Relaxed point defects in Ag2GeSeS2 (Cmc21)

Each is one defect in a periodic cell, named by the atoms that it adds and removes. Nearby atoms may have rearranged, and its site needn't be the most stable one. Unless it was free, the lattice is the bulk crystal's, which may come from another functional.

S in place of one Ge atom (Ag16Ge7S17Se8, charge +2), relaxed in r2SCAN:
48
Lattice="0 7.1092 -6.6564 0 7.1092 6.6564 11.9394 0 0" pbc="T T T"
Se 11.931 4.7 -4.378
Se 5.973 8.252 -4.445
S 4.123 4.957 -4.253
S 1.715 8.372 -4.336
S 10.285 8.392 -4.286
S 7.789 4.937 -4.238
S 0.045 9.322 -3.717
Ge 5.959 5.979 -3.607
Ag 2.057 6.058 -3.353
Ag 9.83 6.055 -3.366
Ag 3.861 9.587 -3.371
Ag 8.097 9.589 -3.392
Se 11.928 2.572 -1.101
Se 5.951 5.991 -1.137
S 1.911 5.842 -0.89
S 10.04 5.868 -0.902
S 4.099 9.27 -0.873
S 7.824 9.279 -0.876
S 4.113 2.208 -0.844
S 7.849 2.226 -0.828
Se 0.002 9.463 -0.811
S 1.838 12.778 -0.847
S 10.093 12.796 -0.84
Ge 5.984 1.182 -0.27
Ge 11.936 4.898 -0.306
Ge 5.969 8.253 -0.295
Ag 2.001 0.964 -0.208
Ge 11.929 11.749 -0.179
Ag 9.945 0.964 -0.135
Ag 3.952 11.634 -0.087
Ag 7.953 11.639 -0.085
Ag 3.892 4.56 0.03
Ag 8.016 4.596 0.001
Ag 2.053 8.148 0.117
Ag 9.897 8.177 0.104
Se 11.906 4.752 2.06
Se 5.985 8.167 2.184
S 4.073 4.889 2.507
S 7.853 4.889 2.502
S 1.911 8.517 2.61
S 10.068 8.534 2.567
Ge 5.966 5.892 3.037
Ge 0.023 9.532 3.107
Ag 1.917 6.098 3.315
Ag 9.94 6.129 3.324
Ag 4.051 9.734 3.321
Ag 7.947 9.713 3.339
Se 5.965 6.027 5.519

S in place of one Ge atom (Ag16Ge7S17Se8, charge +1, atomic moments summing to 0.8 μB), relaxed in r2SCAN:
48
Lattice="0 7.1092 -6.6564 0 7.1092 6.6564 11.9394 0 0" pbc="T T T"
Se 5.977 8.245 -4.453
S 4.133 4.953 -4.251
S 1.709 8.357 -4.318
S 10.284 8.377 -4.295
S 7.797 4.93 -4.236
S 0.039 9.317 -3.71
Ge 5.969 5.973 -3.615
Ag 9.851 6.044 -3.353
Ag 3.85 9.579 -3.385
Ag 8.107 9.576 -3.389
Ag 2.059 6.032 -3.341
Se 11.931 2.582 -1.091
Se 5.956 5.991 -1.146
S 1.902 5.849 -0.877
S 10.039 5.863 -0.89
S 4.105 9.272 -0.883
S 7.826 9.282 -0.879
S 4.112 2.213 -0.838
S 7.844 2.217 -0.81
Se 0.012 9.475 -0.82
S 1.837 12.791 -0.849
S 10.095 12.792 -0.848
Ge 5.976 1.179 -0.28
Ge 11.934 4.905 -0.288
Ge 5.97 8.258 -0.31
Ag 1.991 0.976 -0.199
Ag 9.956 0.964 -0.153
Ge 11.935 11.752 -0.202
Ag 3.955 11.638 -0.083
Ag 7.953 11.651 -0.085
Ag 3.903 4.57 0.025
Ag 8.012 4.602 0.002
Ag 2.054 8.158 0.132
Ag 9.901 8.181 0.105
Se 11.898 4.775 2.07
Se 5.983 8.17 2.17
Se 11.934 11.8 2.262
S 4.082 4.891 2.509
S 7.847 4.883 2.505
S 1.893 8.516 2.619
S 10.062 8.535 2.58
Ge 5.968 5.899 3.029
Ge 0.01 9.536 3.112
Ag 1.928 6.087 3.301
Ag 9.935 6.133 3.313
Ag 4.035 9.724 3.32
Ag 7.934 9.711 3.357
Se 5.961 6.032 5.508

Se in place of one Ag atom (Ag15Ge8S16Se9, charge +1), loosely relaxed in r2SCAN:
48
Lattice="0 7.1092 -6.6564 0 7.1092 6.6564 11.9394 0 0" pbc="T T T"
Se 6.007 8.158 -4.421
S 10.104 8.488 -4.298
S 7.841 4.907 -4.178
S 4.144 4.805 -4.139
S 1.972 8.462 -4.006
Ge 11.897 9.57 -3.694
Ge 5.976 5.88 -3.582
Ag 1.989 5.912 -3.413
Ag 9.888 6.169 -3.356
Ag 8.014 9.628 -3.329
Ag 4.162 9.754 -3.286
Se 0.069 2.507 -1.209
Se 11.931 9.569 -1.222
Se 5.971 5.99 -1.113
S 7.771 2.222 -0.866
S 1.802 5.794 -0.921
S 10.019 5.793 -0.88
S 1.917 12.709 -0.892
S 10.08 12.892 -0.903
S 4.086 9.238 -0.846
S 7.791 9.328 -0.837
S 4.041 2.199 -0.678
Ge 11.876 4.751 -0.392
Ge 5.96 8.265 -0.267
Ge 11.905 11.829 -0.345
Ge 6 1.132 -0.209
Ag 9.986 1.114 -0.161
Ag 9.922 8.17 -0.079
Ag 7.982 4.571 0.033
Ag 3.882 4.688 -0.022
Ag 1.961 8.111 -0.012
Ag 4.032 11.567 0.036
Ag 7.97 11.721 -0.03
Se 2.487 0.755 0.502
Se 0.027 4.686 2.099
Se 11.853 11.781 2.117
Se 5.92 8.211 2.214
S 1.79 8.514 2.449
S 10.04 8.483 2.411
S 7.815 4.906 2.516
S 4.074 4.96 2.481
Ge 5.96 5.95 3.031
Ge 11.86 9.536 3.02
Ag 9.929 6.124 3.261
Ag 1.968 6.19 3.334
Ag 7.956 9.646 3.286
Ag 3.844 9.577 3.458
Se 5.92 6.029 5.521

Se in place of one Ge atom (Ag16Ge7S16Se9, charge +1, atomic moments summing to 0.8 μB), loosely relaxed in r2SCAN:
48
Lattice="0 7.1092 -6.6564 0 7.1092 6.6564 11.9394 0 0" pbc="T T T"
Se 5.971 8.229 -4.462
Se 11.932 4.695 -4.385
S 1.811 8.386 -4.32
S 10.166 8.397 -4.304
S 4.124 4.945 -4.24
S 7.799 4.92 -4.229
Ge 5.967 5.96 -3.618
Se 0.027 9.473 -3.622
Ag 2.051 6.079 -3.363
Ag 9.845 6.083 -3.381
Ag 3.884 9.597 -3.382
Ag 8.066 9.581 -3.392
Se 11.926 2.553 -1.095
Se 5.96 5.992 -1.146
S 4.114 2.203 -0.852
S 1.916 5.811 -0.899
S 10.039 5.826 -0.915
S 4.107 9.27 -0.879
S 7.83 9.278 -0.875
S 10.096 12.776 -0.855
S 7.836 2.214 -0.826
Se 0.003 9.447 -0.762
S 1.84 12.778 -0.834
Ge 5.975 1.174 -0.288
Ge 0.002 4.878 -0.326
Ge 5.973 8.258 -0.308
Ag 1.997 0.968 -0.185
Ge 11.934 11.75 -0.187
Ag 9.927 0.942 -0.147
Ag 3.964 11.631 -0.069
Ag 7.958 11.641 -0.07
Ag 3.924 4.552 0.021
Ag 8.005 4.59 -0.002
Ag 2.079 8.099 0.117
Ag 9.866 8.11 0.11
Se 11.925 4.879 2.046
Se 5.981 8.175 2.171
S 4.088 4.898 2.503
S 7.838 4.884 2.5
S 1.896 8.524 2.598
S 10.064 8.537 2.573
Ge 5.969 5.908 3.033
Ge 0.012 9.534 3.109
Ag 1.988 6.124 3.339
Ag 9.898 6.141 3.317
Ag 4.038 9.719 3.315
Ag 7.929 9.698 3.345
Se 5.967 6.023 5.51

Ag in place of one S atom (Ag17Ge8S15Se8, charge +1), loosely relaxed in r2SCAN:
48
Lattice="0 7.1092 -6.6564 0 7.1092 6.6564 11.9394 0 0" pbc="T T T"
Se 6.04 8.204 -4.502
Se 11.857 4.687 -4.384
S 4.217 4.953 -4.434
S 7.881 4.913 -4.209
S 10.081 8.583 -4.092
Ge 6.033 5.937 -3.666
Ge 0.21 9.275 -3.7
Ag 9.877 6.233 -3.328
Ag 7.958 9.792 -3.285
Ag 2.192 5.368 -3.175
Ag 4.587 9.967 -3.155
Ag 2.326 8.199 -2.735
Se 6.022 5.937 -1.19
Se 11.858 2.512 -1.071
Se 11.66 9.659 -1.132
S 7.831 2.169 -0.887
S 3.979 9.081 -0.908
S 4.11 2.305 -0.816
S 10.064 5.755 -0.834
S 1.819 5.876 -0.796
S 7.733 9.306 -0.842
S 10.072 12.953 -0.838
S 1.851 12.763 -0.713
Ag 2.044 0.977 -0.643
Ge 5.955 1.212 -0.312
Ge 5.932 8.176 -0.32
Ag 4.007 11.514 -0.275
Ge 11.916 4.77 -0.208
Ge 11.856 11.839 -0.216
Ag 7.985 11.703 -0.061
Ag 8.028 4.486 0.005
Ag 3.944 4.697 -0.004
Ag 9.799 8.064 0.082
Ag 1.487 8.252 0.137
Ag 9.867 1.002 0.163
Se 5.902 8.26 2.141
Se 0.104 4.565 2.211
S 7.797 5.003 2.447
S 4.051 5.014 2.487
S 10.061 8.426 2.556
S 1.834 8.535 2.589
Ge 5.941 6.022 3.015
Ge 11.864 9.524 3.112
Ag 10.022 5.979 3.29
Ag 7.959 9.654 3.288
Ag 3.952 9.811 3.323
Ag 1.911 6.16 3.454
Se 5.943 6.062 5.479

Ag in place of one S atom (Ag17Ge8S15Se8, charge -1), loosely relaxed in r2SCAN:
48
Lattice="0 7.1092 -6.6564 0 7.1092 6.6564 11.9394 0 0" pbc="T T T"
Se 6.213 8.168 -4.469
Ge 0.457 8.89 -4.513
Se 11.892 4.707 -4.377
S 4.226 4.875 -4.343
S 7.896 4.86 -4.171
S 10.184 8.41 -4.221
Ge 6.048 5.89 -3.639
Ag 2.158 5.681 -3.253
Ag 4.431 9.729 -3.329
Ag 9.928 6.156 -3.243
Ag 8.334 9.811 -3.234
Ag 2.013 8.422 -2.594
Se 11.883 9.855 -1.293
Se 5.984 5.974 -1.159
Se 11.919 2.521 -1.084
S 7.647 2.279 -0.989
S 4.006 9.172 -0.908
S 10.042 13.023 -0.869
S 1.829 5.925 -0.774
S 7.805 9.281 -0.815
S 1.815 12.974 -0.77
S 3.961 2.171 -0.661
S 10.081 5.814 -0.748
Ge 5.889 1.19 -0.261
Ge 5.938 8.251 -0.326
Ge 0.007 4.778 -0.198
Ag 3.823 11.58 -0.214
Ge 11.861 11.92 -0.217
Ag 10.2 8.285 -0.083
Ag 8.032 11.697 -0.063
Ag 9.662 1.137 -0.005
Ag 8.042 4.535 0.027
Ag 3.895 4.635 -0.032
Ag 1.856 1.017 0.242
Ag 1.372 8.341 0.249
Se 0.107 4.345 2.152
Se 5.796 8.196 2.164
S 4.065 4.924 2.497
S 7.839 4.983 2.494
S 10.097 8.399 2.45
S 1.796 8.491 2.66
Ge 5.944 5.948 3.044
Ag 7.946 9.521 3.125
Ge 11.842 9.569 3.142
Ag 1.803 6.017 3.348
Ag 10.161 5.974 3.273
Ag 3.838 9.773 3.506
Se 5.919 6.038 5.53

Ag in place of one S atom (Ag17Ge8S15Se8, charge -3), loosely relaxed in r2SCAN:
48
Lattice="0 7.1092 -6.6564 0 7.1092 6.6564 11.9394 0 0" pbc="T T T"
Ag 2.403 7.911 -5.515
Ge 0.102 9.224 -4.674
Se 6.292 8.009 -4.491
S 4.163 4.769 -4.21
S 9.986 8.507 -4.168
S 7.863 4.767 -4.1
Ag 4.41 9.538 -3.68
Ge 5.998 5.778 -3.507
Ag 9.969 6.107 -3.466
Ag 2.078 6.033 -3.423
Ag 8.032 9.895 -3.155
Ag 1.801 8.877 -2.888
Se 11.777 9.911 -1.378
S 3.675 9.224 -1.292
Se 5.927 6.231 -1.147
Se 5.969 12.993 -0.999
S 7.653 2.249 -0.928
S 10.102 5.639 -0.932
S 1.828 5.799 -0.888
S 10.08 12.958 -0.902
S 8.087 9.203 -0.829
S 1.889 13.161 -0.695
S 3.99 2.082 -0.57
Se 0.132 2.311 -0.536
Ge 5.928 1.08 -0.252
Ge 0.045 11.983 -0.267
Ge 0.024 4.702 -0.208
Ge 5.876 8.874 -0.241
Ag 3.777 11.475 -0.173
Ag 4.015 4.692 -0.084
Ag 7.853 4.685 -0.126
Ag 10.283 8.013 -0.101
Ag 9.604 0.98 0.005
Ag 1.417 8.218 -0.001
Ag 8.125 11.566 0.011
Se 0.018 11.806 2.126
Se 0.06 4.615 2.207
Se 5.848 8.109 2.298
S 7.791 4.947 2.411
S 10.187 8.44 2.385
S 4.093 4.878 2.494
S 1.79 8.501 2.458
Ge 5.941 5.932 3.137
Ag 9.961 6.101 3.247
Ag 8.01 9.404 3.16
Ge 11.914 9.583 3.335
Ag 2.038 6.196 3.418
Ag 3.859 9.507 3.522

Ag in place of one Se atom (Ag17Ge8S16Se7, charge +1), relaxed in r2SCAN:
48
Lattice="0 7.1092 -6.6564 0 7.1092 6.6564 11.9394 0 0" pbc="T T T"
Se 5.995 8.213 -4.464
S 10.099 8.456 -4.293
S 4.136 4.908 -4.211
S 7.824 4.906 -4.194
S 1.882 8.444 -4.203
Ge 5.977 5.946 -3.635
Ge 0.004 9.438 -3.573
Ag 2.053 6.099 -3.427
Ag 9.87 6.16 -3.419
Ag 3.963 9.64 -3.382
Ag 8.048 9.626 -3.356
Se 0.015 2.47 -1.156
Se 5.973 6.042 -1.155
Ag 11.936 9.326 -0.989
S 7.807 2.254 -0.869
S 10.088 5.713 -0.938
S 1.836 5.756 -0.929
S 4.114 9.326 -0.86
S 4.126 2.259 -0.81
S 7.865 9.308 -0.84
S 1.82 12.89 -0.799
S 10.1 12.861 -0.84
Ge 5.974 1.193 -0.279
Ge 0.002 4.722 -0.261
Ge 5.982 8.298 -0.296
Ge 11.935 11.773 -0.263
Ag 9.875 1.028 -0.135
Ag 3.925 11.712 -0.06
Ag 2.049 1.055 -0.049
Ag 7.966 4.622 0.007
Ag 3.954 4.659 -0.006
Ag 7.992 11.699 -0.049
Ag 9.717 7.848 0.14
Ag 2.272 7.891 0.141
Se 0.03 4.632 2.168
Se 5.954 8.196 2.177
Se 11.919 11.834 2.206
S 4.092 4.934 2.497
S 7.842 4.916 2.505
S 1.876 8.531 2.49
S 10.089 8.52 2.476
Ge 5.97 5.934 3.038
Ge 0.008 9.565 3.033
Ag 9.975 6.1 3.308
Ag 7.944 9.65 3.288
Ag 1.985 6.132 3.362
Ag 3.999 9.681 3.362
Se 5.97 6.049 5.514

Ag in place of one Se atom (Ag17Ge8S16Se7, charge -1), loosely relaxed in r2SCAN:
48
Lattice="0 7.1092 -6.6564 0 7.1092 6.6564 11.9394 0 0" pbc="T T T"
Se 5.983 8.244 -4.467
S 1.878 8.483 -4.46
S 10.078 8.48 -4.495
Se 0.015 4.821 -4.279
S 7.81 4.931 -4.212
S 4.12 4.952 -4.218
Ge 5.97 5.966 -3.651
Ge -0.001 9.277 -3.507
Ag 2.096 6.276 -3.372
Ag 9.832 6.271 -3.433
Ag 3.825 9.647 -3.394
Ag 8.146 9.616 -3.366
Se 5.976 6.033 -1.161
Se 0.023 2.513 -1.106
Ag 11.912 9.142 -0.99
S 1.847 5.817 -0.894
S 10.115 5.797 -0.944
S 4.109 9.324 -0.87
S 1.773 12.691 -0.867
S 10.182 12.703 -0.862
S 4.11 2.235 -0.849
S 7.823 2.271 -0.843
S 7.858 9.308 -0.847
Ag 9.919 0.878 -0.3
Ge 5.975 1.23 -0.291
Ge 5.976 8.302 -0.32
Ag 2.016 0.852 -0.249
Ge 0.009 4.776 -0.222
Ge 0.004 11.486 -0.112
Ag 3.914 11.729 -0.07
Ag 8.05 11.712 -0.063
Ag 3.929 4.62 0.011
Ag 8.039 4.659 0.04
Ag 2.229 7.946 0.233
Ag 9.713 7.869 0.258
Se 11.932 4.576 2.156
Se 5.97 8.209 2.158
S 4.082 4.969 2.517
S 7.866 4.951 2.541
S 1.854 8.573 2.571
S 10.099 8.588 2.566
Ge 5.974 5.945 3.043
Ge 0.011 9.674 3.113
Ag 1.843 6.125 3.325
Ag 10.082 6.146 3.327
Ag 4.011 9.724 3.325
Ag 7.925 9.696 3.325
Se 5.986 6.068 5.519

Ag in place of one Se atom (Ag17Ge8S16Se7, charge -3), loosely relaxed in r2SCAN:
48
Lattice="0 7.1092 -6.6564 0 7.1092 6.6564 11.9394 0 0" pbc="T T T"
S 1.782 8.418 -4.579
S 10.059 8.387 -4.462
Se 5.978 8.224 -4.434
Se 0.018 4.757 -4.331
S 4.105 5.008 -4.207
S 7.811 4.876 -4.104
Ge 5.976 5.952 -3.532
Ge 11.91 9.247 -3.525
Ag 8.155 9.686 -3.468
Ag 9.884 6.191 -3.299
Ag 2.056 6.354 -3.273
Ag 3.765 9.403 -3.298
Ag 0.902 9.425 -1.199
Se 11.722 2.518 -1.123
Se 5.978 6.257 -1.142
S 8.192 9.361 -0.985
S 1.868 5.616 -0.878
S 10.049 12.652 -0.938
S 1.678 12.792 -0.885
S 4.131 2.277 -0.809
S 7.776 2.261 -0.816
S 10.131 5.969 -0.804
S 3.379 9.211 -0.84
Ag 1.944 0.985 -0.442
Ge 6.02 8.855 -0.415
Ag 9.75 0.746 -0.29
Ge 5.941 1.178 -0.247
Ge 11.875 4.753 -0.22
Ag 10.416 8.469 -0.194
Ge 11.855 11.493 -0.217
Ag 7.941 4.747 -0.058
Ag 3.774 11.536 -0.019
Ag 4.162 4.726 0.059
Ag 7.935 11.626 0.075
Ag 2.069 7.484 0.657
Se 11.868 4.542 2.164
Se 5.917 8.134 2.154
S 10.143 8.548 2.364
S 7.846 4.991 2.482
S 4.15 4.805 2.568
S 1.902 8.564 2.844
Ge 5.962 5.956 3.103
Ge 11.917 9.637 3.097
Ag 1.926 5.959 3.251
Ag 10.021 6.228 3.3
Ag 7.922 9.495 3.286
Ag 4.203 9.803 3.338
Se 5.878 6 5.607

Ge in place of one S atom (Ag16Ge9S15Se8, charge -2), relaxed in r2SCAN:
48
Lattice="0 7.1092 -6.6564 0 7.1092 6.6564 11.9394 0 0" pbc="T T T"
Se 5.777 8.139 -4.469
S 4.218 4.725 -4.285
S 7.912 4.936 -4.208
S 9.939 8.492 -4.168
Ge 2.272 8.382 -4.022
Ge 0.072 9.243 -3.803
Ge 5.999 5.863 -3.674
Ag 7.774 9.608 -3.413
Ag 2.157 5.997 -3.327
Ag 10.021 6.139 -3.338
Ag 3.486 10.415 -3.236
Se 5.937 5.994 -1.211
Se 0.001 9.618 -1.198
Se 0.108 2.438 -1.06
S 4.072 9.167 -1.087
S 4.14 2.111 -0.907
S 7.833 9.277 -0.915
S 1.855 5.74 -0.78
S 10.1 5.742 -0.847
S 1.831 12.874 -0.833
S 10.08 12.893 -0.847
S 7.85 2.219 -0.719
Ge 5.954 8.292 -0.309
Ge 11.911 11.793 -0.256
Ge 5.998 1.14 -0.244
Ge 0.002 4.716 -0.195
Ag 3.92 4.434 -0.104
Ag 10.004 8.184 -0.051
Ag 3.845 11.469 -0.146
Ag 10.013 1.031 0.011
Ag 7.939 4.682 0.004
Ag 1.918 8.19 0
Ag 8.028 11.617 -0.045
Ag 2.047 0.996 0.135
Se 11.763 4.574 2.206
S 4.143 5.344 2.277
Se 6.198 8.318 2.25
Se 0.079 11.765 2.265
S 7.817 4.918 2.519
S 1.809 8.389 2.518
S 10.082 8.528 2.48
Ge 6.048 6.089 3.077
Ge 0.008 9.519 3.108
Ag 3.983 9.458 3.237
Ag 1.828 5.91 3.321
Ag 9.906 6.173 3.324
Ag 8.091 9.773 3.488
Se 5.962 5.987 5.541

Ge in place of one S atom (Ag16Ge9S15Se8, charge -1, atomic moments summing to 0.6 μB), loosely relaxed in r2SCAN:
48
Lattice="0 7.1092 -6.6564 0 7.1092 6.6564 11.9394 0 0" pbc="T T T"
Se 5.803 8.171 -4.447
S 4.23 4.771 -4.213
S 7.908 4.973 -4.218
S 9.944 8.583 -4.18
Ge 2.221 8.579 -4.039
Ge 0.014 9.403 -3.722
Ge 6.016 5.913 -3.635
Ag 2.114 6.114 -3.568
Ag 10.012 6.222 -3.415
Ag 7.764 9.631 -3.373
Ag 3.649 10.304 -3.032
Se 0.148 2.432 -1.109
Se 6.027 5.984 -1.147
Se 11.79 9.55 -1.12
S 1.833 5.785 -0.981
S 10.085 5.678 -0.948
S 7.844 9.298 -0.87
S 1.849 12.743 -0.925
S 4.042 2.086 -0.811
S 7.829 2.158 -0.765
S 4.098 9.142 -0.85
S 10.123 12.882 -0.848
Ge 0.023 4.725 -0.306
Ge 6.007 8.266 -0.274
Ge 11.925 11.757 -0.281
Ge 5.95 1.151 -0.237
Ag 3.898 4.516 -0.202
Ag 3.91 11.516 -0.064
Ag 8.014 11.686 -0.059
Ag 10.044 1.026 0.017
Ag 9.889 8.006 0.009
Ag 1.831 8.139 0.004
Ag 8.019 4.561 0.052
Ag 1.997 0.748 0.269
Se 11.809 4.661 2.117
Se 6.142 8.305 2.211
Se 0.041 11.751 2.2
S 4.195 5.156 2.289
S 7.858 4.939 2.539
S 1.845 8.411 2.503
S 10.069 8.554 2.493
Ge 6.041 6.056 3.051
Ge 0.024 9.496 3.078
Ag 1.923 5.938 3.224
Ag 9.918 6.214 3.328
Ag 3.962 9.526 3.35
Ag 8.045 9.793 3.451
Se 5.946 6.003 5.522

Ge in place of one Se atom (Ag16Ge9S16Se7, charge -2), loosely relaxed in r2SCAN:
48
Lattice="0 7.1092 -6.6564 0 7.1092 6.6564 11.9394 0 0" pbc="T T T"
Se 5.976 8.207 -4.444
S 1.845 8.471 -4.26
S 10.133 8.479 -4.263
S 4.114 4.935 -4.189
S 7.841 4.93 -4.18
Ge 5.978 5.932 -3.592
Ag 1.973 6.138 -3.358
Ag 9.973 6.145 -3.377
Ge 0.023 9.474 -3.444
Ag 3.885 9.644 -3.313
Ag 8.075 9.608 -3.307
Se 0.008 2.501 -1.167
Se 5.978 6.074 -1.149
Ge 0 9.395 -1.017
S 4.142 2.201 -0.869
S 1.88 5.744 -0.857
S 10.067 5.722 -0.873
S 7.814 2.206 -0.845
S 3.952 9.281 -0.83
S 8.004 9.303 -0.813
S 1.819 12.92 -0.834
S 10.111 12.911 -0.84
Ge 5.98 8.434 -0.362
Ge 11.937 11.706 -0.385
Ge 5.976 1.162 -0.271
Ge 0.007 4.743 -0.283
Ag 9.962 1.05 -0.068
Ag 1.993 1.06 -0.072
Ag 3.985 4.577 -0.032
Ag 7.955 4.591 -0.003
Ag 1.887 8.146 0.01
Ag 10.055 8.12 -0.01
Ag 3.87 11.664 -0.04
Ag 8.029 11.692 -0.044
Se 0.002 4.603 2.145
Se 5.986 8.179 2.168
Se 0.01 11.749 2.172
S 4.123 4.908 2.468
S 7.823 4.889 2.499
S 1.865 8.441 2.544
S 10.085 8.448 2.529
Ge 5.975 5.943 3.045
Ge 0.006 9.518 3.024
Ag 1.96 6.019 3.324
Ag 9.978 6.033 3.323
Ag 3.985 9.658 3.27
Ag 7.964 9.658 3.297
Se 5.958 5.999 5.544

Ge in place of one Ag atom (Ag15Ge9S16Se8, charge +3), loosely relaxed in r2SCAN:
48
Lattice="0 7.1092 -6.6564 0 7.1092 6.6564 11.9394 0 0" pbc="T T T"
Se 6.015 8.148 -4.428
S 1.871 8.457 -4.382
S 4.12 4.878 -4.151
S 10.064 8.52 -4.229
S 7.867 4.914 -4.129
Ge 11.876 9.591 -3.692
Ge 5.985 5.882 -3.567
Ag 1.993 6.05 -3.429
Ag 4.039 9.592 -3.385
Ag 9.887 6.212 -3.297
Ag 7.973 9.675 -3.271
Se 0.138 9.674 -1.22
Se 0.047 2.378 -1.072
Se 5.959 5.991 -1.104
S 7.634 2.241 -0.856
S 10.109 5.65 -0.857
S 1.888 5.758 -0.928
S 4.109 9.309 -0.898
S 10.051 12.888 -0.851
S 3.92 2.078 -0.786
S 7.853 9.265 -0.811
S 1.92 13.123 -0.7
Ge 5.962 8.27 -0.281
Ge 5.944 1.017 -0.194
Ge 0.069 4.788 -0.224
Ge 11.882 11.904 -0.233
Ag 9.743 1.05 -0.063
Ag 9.953 8.054 -0.051
Ge 1.947 1.128 -0.037
Ag 3.935 4.578 -0.029
Ag 7.969 4.594 0.029
Ag 2.063 8.09 -0.049
Ag 4.063 11.637 0.024
Ag 7.967 11.631 0.046
Se 0.069 4.747 2.231
Se 5.96 8.189 2.195
Se 11.884 11.751 2.205
S 1.91 8.436 2.431
S 4.098 4.874 2.472
S 7.833 4.898 2.504
S 10.083 8.475 2.464
Ge 0.044 9.42 2.929
Ge 5.962 5.918 3.002
Ag 9.878 6.14 3.327
Ag 3.962 9.628 3.316
Ag 7.957 9.647 3.307
Ag 2.137 6.148 3.406
Se 5.984 5.953 5.5

Ge in place of one Ag atom (Ag15Ge9S16Se8, charge +1), relaxed in r2SCAN:
48
Lattice="0 7.1092 -6.6564 0 7.1092 6.6564 11.9394 0 0" pbc="T T T"
Se 5.965 8.197 -4.462
S 4.11 4.928 -4.165
S 7.831 4.917 -4.162
S 1.863 8.489 -4.223
S 10.074 8.479 -4.191
Ge 5.976 5.936 -3.599
Ge 11.912 9.516 -3.638
Ag 2 6.097 -3.373
Ag 9.918 6.111 -3.349
Ag 7.961 9.645 -3.33
Ag 3.992 9.672 -3.338
Se 11.925 9.508 -1.158
Se 11.817 2.522 -1.13
Se 5.986 6.016 -1.131
S 4.19 2.256 -0.853
S 1.862 5.761 -0.873
S 10.079 5.789 -0.855
S 4.102 9.287 -0.856
S 10.084 12.796 -0.88
S 7.877 2.19 -0.824
S 7.813 9.318 -0.844
S 1.883 12.719 -0.826
Ge 6.034 1.161 -0.264
Ge 11.933 4.795 -0.273
Ge 5.967 8.28 -0.289
Ge 11.908 11.754 -0.274
Ge 2.016 1.03 -0.125
Ag 9.908 0.891 0.012
Ag 3.959 4.634 0.007
Ag 8.001 4.573 -0.008
Ag 2.017 8.116 0.011
Ag 9.889 8.14 0.011
Ag 4.063 11.643 0.017
Ag 7.948 11.675 0.011
Se 0.008 4.674 2.199
Se 5.987 8.204 2.185
Se 11.928 11.744 2.184
S 4.091 4.937 2.494
S 7.813 4.903 2.481
S 1.861 8.469 2.516
S 10.068 8.469 2.498
Ge 5.966 5.945 3.025
Ge 11.928 9.484 3.033
Ag 9.898 6.092 3.293
Ag 3.976 9.652 3.287
Ag 7.974 9.666 3.342
Ag 2.002 6.124 3.366
Se 5.973 6.037 5.508

Ge in place of one Ag atom (Ag15Ge9S16Se8, charge +2, atomic moments summing to 0.7 μB), loosely relaxed in r2SCAN:
48
Lattice="0 7.1092 -6.6564 0 7.1092 6.6564 11.9394 0 0" pbc="T T T"
Se 5.996 8.169 -4.443
S 1.866 8.465 -4.269
S 4.116 4.892 -4.157
S 10.067 8.513 -4.225
S 7.853 4.913 -4.136
Ge 11.902 9.55 -3.669
Ge 5.979 5.903 -3.585
Ag 1.989 6.055 -3.407
Ag 4.02 9.621 -3.37
Ag 9.89 6.194 -3.319
Ag 7.97 9.666 -3.297
Se 0.06 9.592 -1.189
Se 11.866 2.484 -1.128
Se 5.968 6.003 -1.116
S 10.078 5.744 -0.852
S 1.872 5.755 -0.903
S 4.104 9.294 -0.881
S 10.075 12.841 -0.866
S 4.075 2.164 -0.807
S 7.763 2.219 -0.844
S 7.829 9.298 -0.829
S 1.911 12.879 -0.761
Ge 0.015 4.799 -0.264
Ge 5.964 8.273 -0.283
Ge 11.903 11.828 -0.251
Ge 5.992 1.091 -0.229
Ge 1.971 1.069 -0.072
Ag 9.837 0.983 -0.046
Ag 3.946 4.608 -0.002
Ag 7.98 4.584 0.016
Ag 2.038 8.096 -0.024
Ag 9.937 8.127 -0.037
Ag 4.07 11.625 0.02
Ag 7.968 11.657 0.038
Se 0.054 4.703 2.203
Se 5.965 8.194 2.191
Se 11.884 11.75 2.195
S 4.094 4.906 2.494
S 7.825 4.902 2.493
S 1.874 8.465 2.47
S 10.075 8.457 2.468
Ge 5.966 5.931 3.019
Ge 0.002 9.461 2.989
Ag 9.913 6.094 3.307
Ag 3.962 9.63 3.326
Ag 7.97 9.641 3.307
Ag 2.077 6.157 3.4
Se 5.985 5.996 5.509
